Relaxed structures: amorphous Al64Zr24Si12 oxynitride with 39% N

A learned potential made each cell by melting and quenching, and DFT then relaxed it at 0 K.

A cell of the glass, with its volume free (Al27N23O36Si5Zr10), relaxed in r2SCAN+rVV10:
101
Lattice="10.5618 0 0 0 10.5618 0 0 0 10.5618" pbc="T T T"
N 0.184 2.837 0.117
Al 4.627 8.444 0.249
Si 9.544 4.053 0.265
N 6.398 9.506 0.493
N 3.402 6.913 0.554
O 1.014 7.912 0.711
Al 10.461 9.328 0.729
O 5.933 6.827 0.77
Zr 5.307 0.75 0.889
Al 10.211 6.788 1.335
O 0.911 0.082 1.43
O 3.961 9.664 1.412
Si 7.896 2.594 1.523
Al 0.061 1.69 1.565
O 9.319 8.327 1.636
O 6.354 2.248 1.86
O 9.182 3.862 2.014
N 8.827 1.266 2.127
Al 2.523 10.252 2.186
Si 6.126 6.569 2.346
Zr 2.548 6.918 2.337
Zr 7.709 9.635 2.342
O 6.919 5.205 2.613
N 0.611 5.915 2.654
O 0.911 2.595 2.883
Al 0.061 4.154 3.041
O 7.075 7.752 3.004
O 2.164 8.769 3.109
O 3.229 1.028 3.204
N 4.695 6.781 3.307
N 6.056 10.29 3.274
Al 2.285 2.415 4.026
O 3.028 4.015 3.965
O 9.216 10.072 3.959
Al 8.72 1.311 4.125
Al 4.712 0.511 4.209
Al 7.271 4.726 4.215
O 7.924 3.106 4.38
Al 0.595 6.153 4.561
O 2.338 6.689 4.593
Zr 5.734 8.341 4.566
O 10.462 4.539 4.751
Zr 4.156 5.36 4.901
Al 2.49 8.496 4.879
O 5.784 4.212 5.016
O 9.96 1.934 5.192
Al 10.183 9.347 5.235
N 4.032 9.584 5.179
O 7.382 0.936 5.347
O 1.326 9.878 5.289
O 4.851 1.83 5.438
O 8.066 5.667 5.444
Al 6.531 2.544 5.529
O 7.633 8.569 5.497
N 10.363 7.501 5.573
N 2.101 1.827 5.813
Al 2.736 0.138 6.059
Al 8.596 7.186 6.153
N 5.268 7.112 6.261
Zr 9.258 3.768 6.353
Al 7.793 10.146 6.375
Al 0.267 1.233 6.525
Al 3.552 2.575 6.733
O 3.625 4.412 6.691
O 2.478 8.12 6.693
N 9.638 10.183 6.847
O 1.302 5.502 6.872
Al 1.003 7.227 7.022
O 7.371 3.029 7.061
Zr 4.29 8.652 7.489
N 3.668 0.205 7.64
O 10.286 2.51 7.648
N 6.408 9.965 7.613
Al 6.416 6.734 7.694
Si 2.43 4.796 7.777
O 9.418 5.107 7.758
O 4.85 2.479 8.004
N 8.11 7.459 8.015
Al 5.357 0.78 8.183
Al 10.466 9.605 8.422
N 2.297 3.271 8.506
O 6.193 5.24 8.523
N 1.147 0.413 8.716
N 0.447 7.744 8.659
O 2.947 6.004 8.789
Al 9.523 6.472 8.86
Al 0.788 2.288 9.049
Zr 6.642 3.322 9.042
O 5.533 7.746 9.005
Si 2.774 0.019 9.141
Zr 7.372 9.172 9.261
N 3.218 8.937 9.424
O 6.326 1.22 9.628
Al 3.708 2.759 9.556
Al 2.076 7.496 9.793
O 9.382 9.701 9.883
Zr 4.756 5.695 10.017
N 3.541 1.092 10.26
N 4.923 3.787 10.37
N 8.038 3.29 10.52
N 9.704 5.71 10.531

A cell of the glass, with its volume free (Al27N23O36Si5Zr10), relaxed in r2SCAN+rVV10:
101
Lattice="10.6057 0 0 0 10.6057 0 0 0 10.6057" pbc="T T T"
O 6.642 0.178 0.083
N 5.204 5.998 0.066
Zr 3.157 1.005 0.184
Al 6.007 2.252 0.504
N 10.559 3.979 0.542
O 9.76 0.847 0.624
O 1.981 2.521 0.576
Al 10.224 5.765 0.589
O 7.809 2.639 0.673
O 7.491 7.964 0.936
Zr 8.447 9.717 0.864
N 1.879 10.169 0.93
N 4.627 8.69 1.442
N 7.374 5.336 1.493
Al 5.614 10.192 1.508
N 4.742 1.161 1.623
Al 5.501 5.26 1.737
Al 1.267 3.573 1.838
O 9.962 9.106 1.976
N 5.696 3.455 2.093
Al 8.192 6.822 2.056
Al 7.623 3.7 2.163
O 9.905 6.494 2.2
Zr 0.289 0.439 2.327
O 2.466 4.617 2.399
Zr 2.834 8.9 2.523
N 6.89 9.906 2.752
Si 5.021 2.181 3.026
O 0.559 2.43 3.014
O 4.79 6.301 2.962
O 2.033 7.168 3.098
Al 3.102 5.745 3.514
Zr 5.744 8.129 3.489
O 1.236 9.75 3.514
N 9.087 0.84 3.573
O 7.659 6.998 3.701
Si 7.428 0.482 3.823
N 8.47 3.797 3.848
Zr 0.09 7.858 3.815
O 3.687 2.205 3.897
N 6.312 1.79 4.176
Al 9.793 2.497 4.166
N 3.997 9.12 4.197
Al 8.309 5.578 4.595
O 9.596 8.988 4.85
Al 7.139 3.246 5.118
O 9.959 6.166 5.101
N 3.54 5.283 5.191
Al 9.365 0.057 5.447
Al 3.241 1.63 5.447
O 5.749 7.462 5.415
O 7.49 10.527 5.416
Si 2.98 9.241 5.61
N 6.841 4.977 5.697
O 1.585 8.251 5.672
Al 5.146 5.782 5.777
N 2.309 0.176 5.898
N 9.984 1.918 5.898
O 2.035 2.736 6.101
Al 2.684 4.32 6.421
Al 6.45 0.94 6.5
O 4.702 1.461 6.726
O 7.452 2.419 6.749
Al 10.48 5.842 6.773
Al 0.558 8.818 7.045
N 3.936 8.854 6.998
O 10.09 10.209 6.988
Zr 0.974 1.156 7.223
O 9.144 4.673 7.196
Al 9.221 2.854 7.303
O 1.453 5.251 7.288
Zr 5.889 8.19 7.265
Al 7.449 5.339 7.438
O 3.975 3.63 7.505
O 5.166 6.141 7.579
O 7.757 7.112 7.744
O 6.581 10.263 7.718
N 0.084 7.279 7.936
Si 4.082 2.032 8.252
Si 3.158 9.333 8.439
N 1.509 9.832 8.397
O 2.429 2.03 8.73
N 10.295 2.498 8.801
Al 9.119 7.492 8.832
Al 1.709 6.373 8.922
O 6.874 4.712 8.984
N 4.067 0.122 9.084
Zr 4.67 4.728 9.108
O 5.668 8.457 9.343
Al 5.806 10.217 9.256
O 2.474 4.808 9.526
N 2.912 7.91 9.468
N 4.973 2.605 9.627
Al 1.292 3.367 9.66
O 9.391 8.981 9.777
O 8.875 6.225 10.046
Zr 0.915 8.9 10.175
Al 7.145 5.828 10.362
Al 9.503 2.507 10.528
O 0.824 6.827 10.494
Al 4.51 7.685 10.488

A cell of the glass, with its volume free (Al27N23O36Si5Zr10), relaxed in r2SCAN+rVV10:
101
Lattice="10.6344 0 0 0 10.6344 0 0 0 10.6344" pbc="T T T"
N 4.746 3.328 0.15
N 8.64 5.743 0.138
Al 3.89 6.511 0.137
O 1.6 2.788 0.214
Al 6.315 4.426 0.232
O 0.67 7.402 0.242
Zr 0.286 10.137 0.282
Al 3.061 0.11 0.603
N 7.577 3.007 0.645
Al 9.157 3.994 0.567
O 2.682 5.344 0.671
Al 7.961 9.585 0.697
Al 3.065 3.655 0.803
O 7.193 7.954 0.815
Zr 6.271 1.634 0.995
N 3.228 7.736 1.308
Al 1.708 6.616 1.48
N 1.454 0.592 1.717
Al 7.853 6.405 1.676
O 9.595 9.429 1.714
O 6.461 5.221 1.943
Al 1.022 2.533 1.999
N 10.312 3.828 1.985
N 4.254 10.347 1.971
O 7.454 0.127 2.065
Si 3.965 8.732 2.441
O 2.729 3.153 2.473
N 5.848 2.279 3.082
Si 10.308 5.116 3.106
N 1.169 6.022 3.105
N 9.039 6.257 3.058
Al 5.985 4.218 3.311
O 5.157 8.02 3.257
Al 4.751 0.807 3.37
Zr 8.905 10.25 3.396
Al 1.873 0.006 3.45
O 2.639 8.98 3.609
O 0.879 2.467 4.05
Al 2.651 2.812 4.214
O 0.264 10.527 4.232
O 4.736 4.842 4.347
N 3.183 1.049 4.413
Al 7.208 2.232 4.382
O 7.419 3.984 4.372
N 8.003 8.811 4.363
O 8.786 1.443 4.452
Zr 1.956 7.219 4.513
Al 9.15 7.381 4.486
Al 6.166 8.7 4.514
O 5.401 10.33 4.651
O 10.145 4.582 4.821
Al 10.48 1.403 5.033
N 0.212 7.709 5.334
Al 8.478 4.825 5.472
N 2.546 3.977 5.641
Al 3.996 0.015 5.672
O 8.245 6.51 5.748
Si 3.979 4.945 5.774
O 6.48 1.821 5.889
Al 0.723 3.723 5.866
N 3.178 6.529 6.12
N 5.867 7.958 6.142
O 0.095 2.187 6.561
Al 7.55 7.795 6.829
Si 0.163 8.319 6.927
O 8.043 4.288 7.093
N 3.45 9.708 7.059
Si 6.884 0.999 7.172
N 4.847 4.636 7.239
O 7.435 10.114 7.162
N 0.494 9.953 7.305
Zr 4.389 7.953 7.369
O 9.182 8.348 7.353
O 0.532 4.462 7.504
Zr 2.142 5.61 7.745
Al 6.558 5.182 7.785
O 8.141 1.653 8.021
O 5.514 1.068 8.07
Al 2.102 10.489 8.085
O 2.514 1.589 8.22
N 0.759 7.26 8.184
Zr 9.297 10.395 8.217
N 7.319 6.811 8.406
Al 8.239 3.308 8.577
Zr 4.38 2.928 8.763
Zr 0.927 2.76 8.881
O 2.662 4.037 8.931
O 6.613 3.926 9.065
O 3.19 6.93 9.149
O 5.314 8.685 9.235
Zr 9.405 7.096 9.426
Al 5.43 10.432 9.366
O 10.518 0.937 9.54
O 9.694 3.51 9.526
Al 1.783 7.964 9.598
Al 6.444 7.449 9.879
N 9.198 9.155 9.866
N 2.096 9.746 9.868
O 4.307 0.849 10.209
O 6.904 0.015 10.285
O 5.493 6.047 10.356

A cell of the glass, with its volume free (Al27N23O36Si5Zr10), relaxed in r2SCAN+rVV10:
101
Lattice="10.4459 0 0 0 10.4459 0 0 0 10.4459" pbc="T T T"
Al 2.389 0.035 0.121
N 10.413 2.513 0.082
O 4.433 4.421 0.117
Al 4.027 7.891 0.123
Si 0.718 4.045 0.278
N 9.985 5.308 0.364
N 2.702 6.7 0.426
Al 6.034 3.887 0.62
N 3.017 1.627 0.719
Al 7.393 9.727 0.79
O 8.964 0.173 0.954
O 7.621 7.977 1.007
O 6.766 5.476 1.136
O 10.411 8.089 1.11
Al 3.333 5.198 1.242
Al 4.824 1.227 1.438
Al 9.248 1.913 1.366
N 1.805 4.103 1.63
O 1.919 9.575 1.567
O 4.382 8.356 1.722
Al 10.177 6.456 1.763
N 6.092 10.412 1.764
O 5.498 2.888 1.952
Al 1.868 2.288 2.084
Zr 10.392 9.897 2.438
N 8.228 2.715 2.647
Zr 2.552 7.835 2.623
Al 7.318 6.16 2.689
N 0.185 1.55 2.822
N 3.765 5.727 2.932
Al 5.509 9.138 2.931
O 3.963 0.707 3.119
O 1.036 6.255 3.06
O 9.016 6.255 3.105
Al 6.571 3.042 3.324
Al 2.299 4.753 3.461
N 6.398 7.45 3.548
O 8.94 9.327 3.584
O 2.768 2.955 3.663
Si 9.377 2.4 3.862
O 6.766 4.774 3.883
O 1.176 8.952 3.943
Al 4.819 6.644 4.101
Si 3.878 1.881 4.205
N 3.87 8.23 4.186
O 10.158 3.774 4.432
N 5.439 2.393 4.722
Zr 10.343 5.689 4.841
Zr 7.717 8.419 4.814
N 6.162 9.84 4.769
N 8.534 1.697 5.206
O 2.057 5.338 5.178
Al 6.762 1.051 5.364
O 3.104 1.082 5.476
Si 6.749 5.122 5.511
Si 0.734 8.939 5.513
Zr 4.17 9.654 5.47
O 8.057 6.101 5.731
O 10.118 7.687 5.685
N 5.204 5.883 5.872
O 10.395 10.205 6.015
O 6.904 3.806 6.43
Al 3.36 5.243 6.426
O 2.106 8.848 6.397
Al 9.7 1.233 6.534
Al 5.221 2.961 6.62
Al 2.412 1.947 6.871
N 3.429 3.478 6.914
O 0.039 5.449 6.946
N 7.523 8.373 7.015
N 6.062 1.228 7.131
N 4.583 8.822 7.345
N 0.669 2.165 7.374
Zr 9.085 6.953 7.623
Zr 5.838 7.238 7.604
Al 0.376 3.937 7.83
O 3.193 6.426 7.813
Al 2.806 8.277 7.902
N 8.806 0.949 8.18
Al 8.1 9.701 8.25
O 3.247 1.156 8.263
Zr 7.405 2.633 8.258
O 9.116 3.805 8.345
O 5.483 3.516 8.389
Zr 5.107 0.154 8.624
O 1.239 7.648 8.767
N 7.689 6.138 8.885
O 9.307 8.577 8.886
Al 10.422 1.37 9.077
N 1.642 4.318 9.226
Zr 3.673 2.998 9.264
Al 2.064 6.118 9.26
O 6.832 9.786 9.472
O 5.375 7.277 9.645
O 3.368 9.247 9.585
O 0.852 10.33 9.646
Al 8.601 4.745 9.788
Al 0.27 8.646 9.895
O 5.284 1.637 10.012
O 7.486 3.386 10.207
Al 6.91 6.848 10.397

A cell of the glass, with its volume free (Al27N23O36Si5Zr10), relaxed in r2SCAN+rVV10:
101
Lattice="10.4706 0 0 0 10.4706 0 0 0 10.4706" pbc="T T T"
Zr 3.234 3.639 0.069
O 6.07 9.363 0.222
O 4.156 0.971 0.315
Al 7.751 8.645 0.331
O 7.332 4.879 0.447
O 10.172 1.322 0.551
N 7.284 1.934 0.638
O 2.31 7.298 0.679
Zr 0.416 8.185 0.786
N 2.008 2.217 1.186
Si 7.822 3.509 1.231
N 9.473 3.854 1.226
O 9.17 9.234 1.35
O 2.599 4.964 1.497
O 10.029 6.525 1.535
O 5.021 5.718 1.626
Si 3.51 1.581 1.784
Al 0.302 2.618 1.936
N 4.558 2.925 1.859
Al 3.43 6.633 1.903
O 6.976 7.93 1.933
Al 5.573 9.022 1.886
O 4.01 8.349 2.402
O 1.114 9.198 2.442
Al 6.736 1.67 2.635
Al 9.675 5.155 2.595
O 5.921 0.05 2.699
Al 5.442 4.288 2.686
N 7.179 3.52 2.803
N 3.313 0.594 3.117
Zr 9.786 10.13 3.088
Al 2.176 4.653 3.191
Al 2.691 9.403 3.201
O 0.27 1.476 3.357
N 0.468 4.153 3.384
O 8.157 0.886 3.492
Al 7.618 7.464 3.453
O 2.667 6.352 3.568
O 8.431 5.843 3.701
Al 4.845 0.528 4.04
O 9.087 8.354 3.987
O 5.643 2.074 4.325
O 2.785 3.523 4.39
N 5.345 4.782 4.495
N 6.509 7.751 4.901
Al 4.383 3.241 5.047
Zr 7.419 4.027 4.972
N 2.295 9.006 5.007
Zr 0.708 2.903 5.063
Al 2.218 7.152 5.085
Al 8.541 1.101 5.213
O 9.946 10.418 5.349
Al 5.345 6.347 5.447
N 9.117 2.802 5.643
Zr 9.278 6.977 5.583
N 5.035 10.155 5.59
O 0.71 6.602 5.684
Al 1.15 10.18 5.835
Si 6.407 9.169 5.936
O 1.739 1.333 6.042
O 3.77 7.117 6.074
O 7.866 5.606 6.183
N 7.455 0.084 6.307
Al 3.732 9.09 6.277
N 4.294 2.548 6.749
O 1.017 3.929 6.813
Al 5.912 1.298 6.861
N 6.81 3.016 6.87
O 5.38 5.517 7.134
N 8.64 7.995 7.201
Al 2.911 1.584 7.392
N 5.861 8.463 7.425
Al 8.523 3.153 7.511
O 0.69 9.548 7.471
Zr 9.017 9.886 7.627
Al 5.345 3.751 7.725
N 3.261 10.248 7.746
Al 4.066 6.458 8.039
Zr 7.155 6.72 8.042
Si 1.569 3.974 8.317
O 9.027 1.717 8.444
O 8.469 4.719 8.463
Si 2.014 9.352 8.475
O 5.755 0.795 8.627
N 2.904 7.917 8.575
N 2.825 5.146 8.716
N 2.095 2.395 8.874
Zr 4.9 9.182 9.036
N 5.358 6.823 9.381
O 0.534 4.422 9.491
Al 1.988 6.596 9.517
O 0.301 7.101 9.509
N 5.179 3.669 9.596
O 8.415 9.914 9.566
O 8.106 7.183 9.847
O 1.416 9.947 9.91
Al 8.67 1.156 10.099
Al 5.625 1.846 10.116
Zr 9.396 5.448 10.101
Al 1.313 1.289 10.213
Al 5.714 5.394 10.444

A cell of the glass, with its volume free (Al27N23O36Si5Zr10), relaxed in r2SCAN+rVV10:
101
Lattice="10.4398 0 0 0 10.4398 0 0 0 10.4398" pbc="T T T"
O 5.706 2.383 0.069
Zr 2.756 4.029 0.107
O 4.304 8.209 0.071
N 4.06 5.585 0.227
Al 0.154 5.81 0.176
O 1.394 7.244 0.287
O 7.538 9.217 0.304
N 8.372 1.56 0.624
O 3.287 1.042 0.701
N 6.412 6.662 0.793
O 5.453 10.367 0.836
O 7.508 4.236 0.915
Si 8.755 3.163 0.987
Al 8.663 8.029 1.044
Al 9.683 0.414 1.36
N 10.192 9.017 1.362
Zr 3.021 6.919 1.479
O 0.86 1.22 1.636
N 1.611 4.956 1.583
O 3.893 3.445 1.652
Zr 5.938 8.533 1.661
Zr 4.838 1.562 1.921
Zr 5.606 4.768 1.887
O 9.559 6.299 2.092
O 9.443 3.331 2.435
N 4.067 8.433 2.695
N 7.671 8.2 2.831
O 5.999 2.959 2.891
Al 0.53 5.625 2.924
Al 0.35 8.597 3.065
Al 1.633 0.997 3.218
Al 8.144 6.505 3.204
O 1.52 7.166 3.209
O 9.317 0.183 3.259
O 6.501 0.432 3.263
N 4.199 5.485 3.334
O 3.185 1.823 3.365
Zr 2.773 3.88 3.422
O 6.946 5.275 3.394
Al 7.827 9.8 3.704
N 1.488 9.784 3.919
Al 9.819 3.043 4.102
Al 6.733 1.996 4.166
N 0.741 4.407 4.246
Zr 2.989 8.455 4.316
N 0.593 1.728 4.613
O 8.84 5.948 4.717
O 9.982 8.394 4.71
Al 10.229 10.303 4.938
N 8.139 2.888 5.024
Al 7.531 4.716 5.056
Si 4.39 5.573 5.06
O 5.455 1.77 5.313
N 3.095 4.556 5.518
O 4.186 7.13 5.53
O 8.181 10.005 5.466
Si 1.384 4.771 5.812
O 5.884 5.292 5.795
Al 9.65 7.028 5.845
Si 1.148 1.78 6.211
O 3.524 9.483 6.239
N 0.773 6.223 6.409
O 5.953 9.272 6.571
N 0.355 0.358 6.802
O 2.792 1.488 6.822
Si 7.586 9.179 6.783
Zr 4.968 0.778 6.854
N 1.057 3.404 6.903
O 7.987 4.664 6.88
Al 7.941 2.868 6.992
N 8.121 7.495 6.968
Al 4.486 8.072 7.02
Al 6.818 5.953 7.366
Zr 1.935 9.539 7.694
N 6.523 2.03 7.894
Al 2.642 2.945 7.868
O 2.912 7.627 7.878
O 9.299 2.378 8.087
Al 1.368 6.731 8.056
O 5.533 7.069 8.087
N 8.204 9.866 8.231
Al 9.64 0.604 8.275
N 0.353 8.281 8.396
O 4.035 3.647 8.581
Al 8.977 8.057 8.588
Al 0.17 3.525 8.733
O 4.901 10.428 8.781
Al 5.723 3.303 8.982
O 6.567 4.963 8.969
O 1.074 5.245 9.086
N 1.639 2.582 9.388
N 2.238 9.864 9.635
Zr 6.903 0.626 9.838
Al 5.126 6.773 9.805
O 10.377 0.291 9.864
N 9.002 6.811 10.001
Al 0.749 8.873 10.203
Al 3.965 10.005 10.217
O 9.722 4.046 10.309
Al 7.624 5.628 10.285
Al 1.611 1.054 10.41
